Crystal record: Ba3SrCo2O9 (P-3m1)

Ba3SrCo2O9 was built from Ba4Ir2O9 (P-3m1; itself a constructed crystal) by replacing 25% of the Ba by Sr in an ordered pattern, then replacing Ir by Co.

How was it computed?
Structure relaxed by r2SCAN in the program VASP. Relaxed separately: the machine-learned potential PET-OMat-S.

Computing times, on virtual CPUs of a shared AMD EPYC server
Method | k-points | One run
r2SCAN (VASP) | 7×7×4 | not given
r2SCAN (GPAW) | 7×7×4 | 13 min on 8 CPUs
HSE06 (VASP) | 4×4×2 | not given
PET-OMat-S | n/a | under 1 s on 1 CPU
PBEsol+DMFT (w2dynamics) | 8×8×4 | not given
One run is the wall time to compute the 15-atom cell from scratch, at fixed geometry with those k-points, plus any analysis of its bands, orbitals and charges, which differs between methods. DMFT's k-points and times are for primitive cells, which can have fewer atoms, and one run covers its bands and all the iterations of its loop.

A machine-learned potential finds that this structure, once disturbed, distorts and gains at least 92 meV per atom. r2SCAN often misses the gap of magnetic compounds like this one. The density of states is a broadened average over interpolated bands, and can be 20% or more from the value at the Fermi level itself. Bulk Ba3SrCo2O9 was computed with parallel spins. At its relaxed geometry under PBEsol, one antiparallel start ends about 65 meV per magnetic atom higher, and no other order was tried.

Where are the atoms?
data_Ba3SrCo2O9
_symmetry_space_group_name_H-M 'P-3m1'
_symmetry_Int_Tables_number 164
_cell_length_a 5.593
_cell_length_b 5.593
_cell_length_c 7.987
_cell_angle_alpha 90
_cell_angle_beta 90
_cell_angle_gamma 120
loop_
_atom_site_label
_atom_site_fract_x
_atom_site_fract_y
_atom_site_fract_z
O1 0 0.5 0
O2 0.3596 0.1798 0.2692
Sr1 0 0 0
Ba1 0 0 0.5
Ba2 0.3333 0.6667 0.2613
Co1 0.6667 0.3333 0.147

What is known of its stability?
At 0 K, PET-OMat-S finds it unstable, with imaginary vibration at the zone centre (down to 260i cm⁻¹).

What does the calculation predict?
Property | r2SCAN | PET-OMat-S
Formation energy (eV/atom) | −2.025 | n/a
Spin moment per atom (μB) | 0.27 | n/a
Volume per atom (Å³) | 14.43 | 15.02
Bulk modulus (GPa) | n/a | 81
Density of states within 0.4 eV of E_F (states/eV per atom) | 0.55 | n/a

It has no band gap in r2SCAN, and the states at the Fermi level are mainly Co d and O p. Dynamical mean-field theory (PBEsol+DMFT in w2dynamics; U = 8.1 eV and J = 0.88 eV on Co d; a static U of 8 eV on O p) describes the paramagnet at 600 K. Such results depend on U and J, and some true Mott insulators stay metals. The paramagnet is a bad metal, in which d electrons of Co scatter too strongly to form quasiparticles, so it has no mass enhancement. It has unscreened d moments of up to 1.9 μB.